Relaxed structures from a DFT study of the asymmetric 61° grain boundary (-7 -1 2)/(-5 3 2) in MnP-type RhSi

They can include metastable forms and reference structures, such as a clean host or a free molecule. Learned potentials proposed many of the starting structures, and made any amorphous part.

A form of the boundary (164 Rh and 164 Si atoms), relaxed in r2SCAN:
328
Lattice="8.9398 0 -0.0028 -2.5782 16.5149 -0.0057 4.0089 0.4703 30.7643" pbc="T T T"
Si 6.99 3.203 0.098
Rh 5.738 8.975 0.245
Si 2.74 12.021 0.226
Rh 2.584 0.719 0.252
Rh 8.592 1.373 0.491
Si 5.782 6.582 0.508
Rh 2.77 9.619 0.476
Si 1.596 15.392 0.67
Si 0.246 5.284 0.833
Rh 4.805 2.823 1.038
Rh -1.065 11.064 0.954
Si 4.929 14.105 1.002
Si -1.01 8.67 1.219
Rh 4.913 11.706 1.2
Rh 1.861 3.458 1.258
Si 6.404 0.98 1.436
Si 2.403 7.381 1.561
Rh 1.099 13.157 1.679
Rh 7.008 4.934 1.787
Si -1.77 16.189 1.752
Si 1.133 10.756 1.932
Rh 4.064 5.585 1.992
Rh -1.839 13.788 1.957
Si 8.619 3.075 2.188
Si 4.54 9.463 2.262
Si 3.051 1.76 2.51
Rh 0.221 7.014 2.503
Rh 3.325 15.249 2.532
Rh 6.208 7.665 2.744
Si 3.274 12.878 2.698
Rh 0.399 15.888 2.723
Si 1.882 5.173 2.935
Si 6.659 11.556 2.982
Rh 8.14 0.844 3.248
Rh 2.371 9.107 3.225
Si 5.277 3.899 3.264
Rh -0.622 9.734 3.412
Si 5.505 14.971 3.45
Rh 5.23 1.514 3.475
Si 4.037 7.298 3.684
Si -0.087 13.64 3.712
Rh 4.47 11.188 3.941
Rh 1.441 2.904 4.017
Si 7.438 6.014 4.015
Rh 1.543 11.83 4.098
Si 1.362 0.523 4.228
Rh 7.484 3.631 4.244
Si 6.143 9.372 4.422
Si 2.092 15.834 4.584
Rh 3.672 5.079 4.725
Si 0.658 8.11 4.707
Rh 6.648 13.24 4.718
Si 3.613 2.686 4.94
Rh 0.711 5.716 4.974
Si -0.699 11.475 5.062
Rh 3.719 13.953 5.079
Si 6.968 1.413 5.264
Si 2.75 10.237 5.523
Rh -0.123 15.284 5.451
Rh 5.854 7.162 5.577
Si 5.858 4.797 5.744
Rh 2.838 7.814 5.69
Rh 5.945 15.951 5.74
Si 1.515 13.517 5.811
Si 0.292 3.442 6.011
Si 4.881 12.103 6.09
Rh 4.831 1.089 6.21
Rh 7.939 9.212 6.151
Rh 4.896 9.752 6.43
Rh 1.876 1.486 6.521
Si 8.012 6.804 6.485
Si 3.746 15.76 6.65
Si 2.505 5.572 6.706
Rh 0.94 11.283 6.728
Rh 7.084 3.147 6.996
Si 7.185 14.295 7.004
Si 8.592 1.237 7.245
Rh 4.186 3.78 7.204
Si 1.228 8.842 7.18
Rh 6.855 11.835 7.301
Si 0.703 16.183 7.58
Rh 0.362 5.122 7.743
Rh 4.856 13.91 7.737
Si 4.921 7.77 7.874
Rh 0.377 13.885 7.913
Si 1.964 3.38 7.979
Rh 6.387 5.881 8.176
Si 8.344 10.317 8.232
Si 2.635 12.504 8.151
Rh 2.582 7.189 8.375
Rh 2.815 10.124 8.387
Si 5.449 2.443 8.621
Rh 8.562 7.832 8.629
Rh 5.321 0.133 8.703
Si 4.151 5.502 8.766
Si 5.158 10.107 8.809
Rh 2.99 1.697 9.176
Rh 7.601 1.593 9.353
Si 6.029 12.473 9.44
Si 4.836 15.641 9.432
Si 9.826 0.514 9.456
Si 8.311 3.861 9.469
Rh 7.054 14.631 9.535
Rh 2.662 14.204 9.779
Si 0.785 6.162 9.94
Rh 8.328 11.899 10.105
Rh 6.066 8.352 10.175
Si 1.665 10.806 10.312
Rh 3.981 11.762 10.267
Si 0.377 14.151 10.346
Si 8.322 9.427 10.406
Rh 1.583 8.425 10.546
Si 2.939 3.399 10.847
Rh 7.439 5.712 10.772
Rh 2.982 5.769 10.84
Si 1.607 16.432 10.788
Si 5.292 4.718 10.909
Rh 5.145 2.264 10.994
Rh 9.682 2.282 11.05
Si 3.895 8.043 11.106
Si 5.152 10.232 11.542
Rh -0.581 16.092 11.545
Rh 3.876 16.104 11.562
Si 6.11 15.011 11.735
Si 7.429 1.88 11.826
Si 3.827 13.677 11.75
Rh 1.557 12.604 11.887
Rh 6.026 12.61 11.921
Si 8.677 4.212 12.146
Si 7.322 7.536 12.376
Rh 2.915 9.969 12.403
Rh 7.318 9.952 12.424
Rh 5.133 6.495 12.548
Rh 9.558 6.511 12.509
Si 0.65 8.928 12.608
Si 8.268 12.283 12.627
Rh 6.444 3.828 12.962
Rh 1.983 3.881 12.991
Si 0.574 14.587 13.029
Si 1.89 1.458 13.084
Rh 4.114 0.383 13.241
Si 4.18 2.775 13.154
Rh 8.602 0.36 13.271
Si 2.872 6.158 13.301
Si 4.136 8.432 13.745
Rh 2.826 14.238 13.846
Rh 7.302 14.214 13.849
Si 2.786 11.839 13.935
Si 5.056 13.157 14.031
Rh 4.995 10.748 14.102
Rh 0.551 10.783 14.079
Si 3.79 16.519 14.065
Si 7.623 2.313 14.427
Si 6.338 5.673 14.544
Rh 1.88 8.09 14.536
Rh 6.373 8.102 14.54
Rh 4.102 4.627 14.698
Rh 8.557 4.624 14.671
Si 8.584 7.022 14.656
Si 7.241 10.43 14.866
Rh 5.396 1.958 15.219
Rh 9.871 1.971 15.227
Si 8.501 12.721 15.279
Si 3.156 0.894 15.39
Si 7.214 16.092 15.366
Si 1.869 4.265 15.477
Rh 0.499 15.014 15.529
Rh 4.975 15.027 15.536
Si 3.129 6.555 15.889
Si 1.786 9.964 16.099
Rh 1.814 12.361 16.085
Rh 6.269 12.358 16.058
Rh 3.998 8.884 16.215
Rh 8.491 8.895 16.22
Si 4.033 11.312 16.212
Si 2.747 14.672 16.328
Si 6.58 0.466 16.69
Si 5.314 3.828 16.725
Rh 5.375 6.237 16.654
Rh 9.819 6.202 16.677
Si 7.584 5.146 16.821
Rh 7.544 2.748 16.91
Rh 3.069 2.771 16.906
Si 6.235 8.553 17.01
Si 7.498 10.828 17.455
Rh 1.769 16.626 17.485
Rh 6.256 16.602 17.515
Si 6.191 14.211 17.601
Si 9.797 2.398 17.727
Si 8.481 15.527 17.671
Rh 8.388 13.105 17.765
Rh 3.927 13.157 17.794
Si 2.102 4.702 18.129
Si 9.72 8.058 18.148
Rh 0.812 10.474 18.246
Rh 5.238 10.49 18.207
Rh 3.052 7.033 18.332
Rh 7.456 7.016 18.352
Si 3.048 9.449 18.38
Si 1.694 12.773 18.61
Rh 4.345 4.375 18.835
Rh 8.813 4.382 18.869
Si 2.941 15.105 18.929
Si 4.26 1.974 19.021
Si 6.544 3.308 19.005
Rh 6.495 0.882 19.193
Rh 10.952 0.893 19.211
Si 5.218 6.753 19.214
Si 6.475 8.943 19.65
Rh 0.688 14.704 19.705
Si 5.078 12.267 19.847
Rh 5.226 14.722 19.761
Rh 7.389 11.216 19.915
Si 7.432 13.586 19.909
Si 8.764 0.553 19.967
Rh 2.932 11.273 19.984
Rh 8.788 8.56 20.21
Si 2.049 7.558 20.35
Si 9.993 2.834 20.41
Si 8.706 6.179 20.444
Rh 6.389 5.223 20.489
Rh 4.304 8.633 20.581
Rh 2.043 5.086 20.651
Si 9.585 10.823 20.816
Rh 7.708 2.781 20.976
Rh 3.316 2.354 21.221
Si 5.535 1.345 21.323
Si 4.341 4.513 21.316
Si 2.06 13.125 21.286
Si 0.544 16.472 21.3
Rh 2.769 15.393 21.402
Rh 7.38 15.289 21.58
Si 5.213 6.878 21.946
Si 6.22 11.483 21.989
Rh 7.628 0.337 22.058
Rh 1.808 9.153 22.126
Si 4.921 14.542 22.135
Rh 7.555 6.862 22.369
Rh 7.789 9.796 22.381
Si 2.026 6.668 22.523
Si 7.735 4.481 22.604
Rh 3.983 11.105 22.579
Rh 9.993 3.1 22.843
Si 8.407 13.605 22.777
Si 5.449 9.216 22.881
Rh 5.514 3.075 23.019
Rh 10.009 11.863 23.012
Si 9.667 0.802 23.176
Rh 3.516 5.15 23.455
Si 1.779 15.748 23.511
Si 9.143 8.143 23.575
Rh 6.185 13.205 23.552
Si 3.186 2.69 23.752
Rh 3.287 13.838 23.759
Rh 9.431 5.702 24.027
Si 7.865 11.413 24.05
Si 6.624 1.226 24.106
Rh 8.495 15.499 24.235
Rh 5.474 7.234 24.326
Si 2.359 10.181 24.27
Rh 5.54 15.896 24.546
Rh 2.432 7.773 24.605
Si 5.49 4.882 24.666
Si 10.079 13.543 24.744
Si 8.856 3.468 24.945
Rh 4.425 1.034 25.016
Si 4.513 12.188 25.012
Rh 7.532 9.172 25.066
Si 7.62 6.748 25.233
Rh 4.517 9.823 25.178
Rh 10.493 1.701 25.305
Si 3.402 15.573 25.492
Rh 6.651 3.032 25.676
Si 11.07 5.51 25.694
Rh 9.66 11.269 25.782
Si 6.757 14.299 25.815
Rh 3.722 3.745 26.037
Si 9.712 8.875 26.049
Rh 6.699 11.906 26.03
Si 8.278 1.151 26.172
Si 4.227 7.614 26.333
Rh 2.887 13.354 26.512
Si 9.008 16.462 26.528
Rh 8.828 5.155 26.658
Si 2.933 10.972 26.74
Rh 8.929 14.081 26.739
Rh 5.901 5.797 26.814
Si 10.458 3.345 27.044
Si 6.333 9.687 27.071
Si 4.865 2.014 27.306
Rh 10.993 7.251 27.343
Rh 5.141 15.471 27.281
Rh 7.999 7.879 27.531
Si 5.094 13.086 27.492
Rh 2.23 16.141 27.508
Si 3.711 5.429 27.773
Si 8.488 11.812 27.821
Rh 9.972 1.097 28.033
Rh 4.162 9.32 28.012
Si 7.096 4.107 28.057
Rh 7.045 1.736 28.224
Si 7.319 15.225 28.245
Rh 10.149 9.971 28.252
Si 5.83 7.523 28.493
Si 1.752 13.91 28.567
Rh 12.21 3.198 28.799
Si 9.237 6.229 28.824
Rh 6.306 11.401 28.764
Si 12.141 0.796 29.004
Rh 3.362 12.052 28.969
Rh 9.271 3.828 29.077
Si 7.968 9.605 29.195
Si 3.967 16.005 29.32
Si 11.38 8.315 29.536
Rh 8.509 13.527 29.497
Rh 5.458 5.279 29.555
Rh 5.566 14.162 29.717
Si 5.441 2.88 29.753
Rh 11.435 5.921 29.801
Si 10.124 11.701 29.923
Si 8.774 1.593 30.086
Si 4.588 10.403 30.248
Rh 7.6 7.367 30.279
Rh 1.778 15.612 30.264
Si 7.63 4.964 30.53
Rh 4.632 8.01 30.51
Rh 7.786 16.266 30.504
Si 3.381 13.782 30.657

A form of the boundary (166 Rh and 166 Si atoms), relaxed in r2SCAN:
332
Lattice="8.9398 0 0.0035 -2.5782 16.5149 0.0116 -2.8639 2.6995 31.1453" pbc="T T T"
Rh 7.47 0.307 0.134
Si 4.717 5.539 0.111
Rh 1.698 8.58 0.131
Si 0.473 14.361 0.281
Si 8.09 4.249 0.444
Rh 6.801 10.008 0.616
Si 3.831 13.049 0.621
Rh 3.709 1.795 0.663
Si 6.849 7.617 0.849
Rh 0.787 2.457 0.858
Rh 3.832 10.639 0.862
Si 2.709 16.437 1.041
Si 1.315 6.347 1.182
Rh 5.91 3.879 1.386
Rh 0.012 12.11 1.369
Si 6.07 15.111 1.361
Rh 2.963 4.545 1.62
Si 0.045 9.723 1.617
Rh 5.999 12.706 1.597
Si 7.54 2.02 1.798
Si 3.458 8.415 1.919
Si 1.96 0.751 2.124
Rh -0.861 5.973 2.13
Rh 2.215 14.207 2.07
Rh 5.121 6.618 2.337
Si 2.205 11.799 2.331
Rh -0.699 14.883 2.306
Si 0.785 4.149 2.576
Si 5.59 10.465 2.638
Si 4.149 2.868 2.883
Rh 1.267 8.064 2.888
Rh 4.466 16.25 2.873
Rh 4.157 0.484 3.111
Rh 7.227 8.671 3.093
Si 4.395 13.876 3.07
Si 2.931 6.242 3.297
Si -1.216 12.656 3.421
Rh 0.356 1.933 3.589
Si 6.345 4.945 3.614
Rh 3.403 10.104 3.643
Rh 6.345 2.543 3.84
Si -2.299 16.047 3.778
Rh 0.439 10.789 3.851
Si 5.047 8.305 4.09
Si 1.049 14.773 4.099
Rh 5.506 12.128 4.33
Rh 2.569 4.028 4.428
Si -0.467 7.025 4.357
Rh 2.621 12.834 4.533
Si 2.537 1.665 4.612
Rh -0.425 4.656 4.608
Si -1.738 10.387 4.782
Si 3.315 16.802 4.868
Rh -1.086 14.422 5.021
Rh 4.674 6.079 5.079
Si 1.668 9.123 5.131
Si 4.733 3.672 5.338
Rh 1.727 6.689 5.36
Rh 4.863 14.849 5.379
Si 0.468 12.521 5.485
Si 8.117 2.432 5.594
Rh 6.852 8.091 5.875
Si 3.738 11.265 5.903
Rh 1.168 16.518 5.867
Rh 0.817 0.594 6.032
Si 6.888 5.731 6.109
Si 2.633 14.57 6.1
Rh 3.752 8.706 6.157
Si 6.26 13.029 6.418
Rh -0.008 10.084 6.52
Rh 5.966 1.959 6.608
Si 1.559 4.682 6.728
Si 0.132 7.667 6.83
Rh 5.86 10.688 6.797
Si 4.97 16.736 6.841
Rh 3.048 2.771 7.007
Si 3.417 6.522 7.092
Rh -0.746 4.08 7.329
Si -0.494 15.724 7.402
Rh 5.254 4.639 7.511
Rh -0.576 13.386 7.452
Si 0.823 2.337 7.575
Si 2.213 9.594 7.844
Rh -2.892 15.014 7.988
Si -1.885 9.001 8.132
Si 1.381 12.335 8.214
Rh 1.617 14.926 8.213
Rh 3.573 11.478 8.342
Si 3.872 13.87 8.257
Si 2.402 17.172 8.285
Rh -1.491 6.619 8.397
Si 6.476 3.091 8.808
Rh 4.747 8.835 8.79
Rh -0.919 11.166 8.774
Rh 2.792 5.182 8.934
Si 5.132 6.522 8.945
Rh 0.378 8.624 9.001
Si 5.755 11.065 9.237
Si 0.405 5.004 9.385
Rh 4.158 2.608 9.481
Si -1.818 13.352 9.601
Si -2.977 16.757 9.634
Si 1.995 1.602 9.66
Rh -0.324 2.604 9.678
Rh -0.782 15.667 9.794
Rh 3.737 15.657 9.847
Si 1.803 7.092 10.044
Rh 0.48 13.021 10.353
Rh 4.906 12.98 10.392
Si 0.418 10.566 10.534
Si 2.67 11.921 10.537
Rh -1.94 9.469 10.647
Rh 2.555 9.501 10.567
Si 1.48 15.292 10.64
Si 5.325 1.109 10.935
Si 4.052 4.452 11.049
Si 6.363 5.815 11.033
Rh -0.431 6.793 10.989
Rh 4.002 6.861 10.98
Rh 6.24 3.398 11.236
Rh 1.846 3.421 11.262
Si 4.794 9.145 11.322
Rh 0.52 17.247 11.727
Si 6.111 11.455 11.812
Rh 4.994 17.296 11.758
Si 4.857 14.885 11.898
Si -1.757 16.177 11.943
Si -0.43 3.086 12.024
Rh -1.873 13.768 12.048
Rh 2.604 13.759 12.091
Si 0.834 5.337 12.358
Si -0.57 8.644 12.567
Rh -0.586 11.078 12.603
Rh 3.877 11.08 12.575
Rh 1.673 7.639 12.69
Rh 6.155 7.63 12.704
Si 1.668 10.033 12.732
Si 0.368 13.414 12.842
Rh -1.413 5.009 13.139
Rh 3.071 5.025 13.197
Si 1.63 15.737 13.24
Si 2.984 2.597 13.281
Rh 0.752 1.548 13.444
Si 5.269 3.915 13.361
Rh 5.186 1.515 13.451
Si 3.912 7.293 13.484
Si 5.162 9.565 13.944
Rh -0.611 15.357 14.025
Rh 3.884 15.381 14.02
Si 3.802 12.976 14.121
Si -2.85 14.287 14.186
Rh -2.923 11.871 14.269
Rh 1.561 11.886 14.276
Si 4.867 17.673 14.256
Si -0.262 3.475 14.629
Si -1.534 6.815 14.735
Rh -1.534 9.223 14.726
Rh 2.92 9.223 14.719
Si 0.705 8.161 14.846
Rh 0.689 5.771 14.874
Rh 5.188 5.79 14.882
Si -0.673 11.545 15.052
Rh 1.998 3.122 15.42
Rh 6.453 3.1 15.419
Si 0.574 13.84 15.465
Si -0.694 17.236 15.55
Si 4.192 1.979 15.611
Si 2.924 5.375 15.696
Rh -2.955 16.114 15.741
Rh 1.5 16.092 15.74
Si 4.17 7.669 16.108
Si 2.792 11.053 16.314
Rh -1.69 13.425 16.279
Rh 2.808 13.444 16.287
Rh 0.577 9.991 16.441
Rh 5.031 9.991 16.435
Si 5.032 12.399 16.426
Si 3.76 15.74 16.531
Si -1.369 1.541 16.905
Rh 1.937 7.328 16.884
Rh 6.421 7.343 16.892
Si 6.348 4.928 16.974
Si -0.305 6.239 17.039
Rh -0.387 3.834 17.141
Rh 4.109 3.858 17.136
Si -1.664 9.65 17.216
Si -0.415 11.921 17.677
Rh -1.688 17.699 17.709
Rh 2.746 17.666 17.717
Si -1.771 15.3 17.799
Si 1.868 3.478 17.921
Si 0.514 16.618 17.88
Rh 0.427 14.189 17.963
Rh 4.91 14.205 18.021
Si 3.13 5.801 18.318
Si 1.83 9.181 18.428
Rh -2.657 11.584 18.456
Rh 1.825 11.576 18.47
Rh -0.379 8.135 18.586
Rh 4.084 8.137 18.557
Si 4.068 10.57 18.593
Si 2.663 13.877 18.802
Rh 5.371 5.447 19.112
Rh 0.894 5.456 19.069
Si 3.927 16.128 19.137
Si 5.255 3.037 19.218
Si -1.359 4.329 19.263
Si -2.614 7.76 19.348
Rh -1.496 1.918 19.402
Rh 2.978 1.967 19.433
Si -1.296 10.069 19.838
Rh -2.743 15.816 19.924
Rh 1.651 15.793 19.898
Si -2.865 13.399 20.127
Si -0.555 14.762 20.112
Rh -0.504 12.353 20.18
Rh 3.928 12.421 20.171
Si -1.827 18.105 20.225
Si 2.018 3.922 20.52
Rh 5.438 9.746 20.513
Si 0.828 7.294 20.624
Si 3.079 8.648 20.626
Rh 0.943 9.714 20.594
Rh -1.408 6.234 20.768
Rh 3.018 6.193 20.807
Si 1.694 12.123 21.116
Rh -0.239 3.557 21.314
Rh 4.28 3.547 21.367
Si 6.475 2.457 21.527
Rh 3.822 16.611 21.483
Si 1.503 17.613 21.501
Si 5.316 5.862 21.56
Rh -0.661 16.606 21.68
Si 3.092 14.21 21.775
Si -2.257 8.15 21.924
Rh 3.12 10.59 22.16
Si -1.634 12.692 22.215
Rh 0.706 14.032 22.226
Rh 4.417 8.049 22.386
Rh -1.25 10.38 22.37
Si -2.978 16.124 22.352
Rh -0.076 7.737 22.819
Rh 4.989 12.596 22.763
Si 1.096 2.043 22.875
Rh 1.88 4.288 22.947
Si -0.374 5.344 22.903
Si 2.117 6.879 22.946
Si 5.383 10.213 23.029
Rh 6.39 4.2 23.172
Si 1.284 9.621 23.317
Rh -1.757 14.576 23.649
Si 2.675 16.877 23.585
Rh 4.073 5.828 23.708
Si 3.992 3.49 23.759
Rh 4.244 15.135 23.831
Si 0.081 12.692 24.069
Rh 0.45 16.443 24.153
Si -1.472 2.479 24.32
Si 3.366 11.547 24.331
Rh -2.362 8.526 24.363
Si 1.939 14.533 24.432
Rh 3.505 9.131 24.64
Rh -2.469 17.256 24.553
Si -2.762 6.185 24.742
Rh -0.254 10.508 25.004
Si 0.865 4.645 25.06
Si -3.39 13.483 25.052
Rh 2.68 18.621 25.128
Rh 2.33 2.697 25.293
Si -0.24 7.949 25.257
Rh -3.354 11.124 25.285
Si -4.619 16.783 25.567
Si 3.03 6.693 25.676
Rh -1.365 4.365 25.782
Rh 1.771 12.526 25.801
Si -1.236 15.542 25.823
Si 1.83 10.091 26.029
Rh 4.584 4.792 26.14
Rh -1.177 13.136 26.082
Si 0.183 2.412 26.292
Si 5.236 8.827 26.378
Si 0.961 17.55 26.549
Rh 0.876 6.38 26.627
Rh 3.923 14.558 26.553
Rh 0.929 15.186 26.732
Rh -2.008 7.087 26.831
Si 3.965 12.19 26.804
Si 2.449 4.441 27.061
Si -1.549 10.909 27.07
Rh 3.059 8.425 27.31
Rh -2.848 16.671 27.321
Si 5.797 3.167 27.382
Rh 0.095 9.11 27.517
Si -2.848 14.27 27.547
Rh 3.142 17.281 27.571
Si 4.714 6.558 27.739
Si 0.567 12.972 27.863
Rh -0.659 18.73 28.049
Si -0.898 5.338 28.09
Rh -3.73 10.544 28.067
Rh -0.968 2.964 28.288
Rh 2.231 11.15 28.273
Si -0.651 16.346 28.277
Si -2.092 8.749 28.523
Si 2.713 15.066 28.584
Si 1.293 7.415 28.83
Rh -1.623 12.597 28.824
Rh 4.197 4.331 28.855
Rh 4.359 13.241 29.03
Si 1.537 18.463 29.036
Rh 1.283 5.008 29.09
Si 0.04 10.799 29.242
Si -4.043 17.195 29.362
Si 3.452 9.492 29.544
Rh 0.535 14.669 29.541
Rh -2.501 6.508 29.563
Si -2.573 4.103 29.799
Rh 3.486 7.105 29.791
Rh -2.412 15.335 29.775
Si 2.183 12.867 29.978
Si 0.789 2.777 30.119
Rh -0.334 8.575 30.298
Si -3.351 11.598 30.312
Rh 2.711 16.757 30.302
Si -0.333 6.165 30.54
Rh -3.304 9.207 30.544
Rh -0.211 17.42 30.498
Si -4.593 14.965 30.716
Si 3.024 4.853 30.879
Rh 1.799 10.634 31.029
Si -1.22 13.675 31.049
Rh -3.973 18.908 31.026
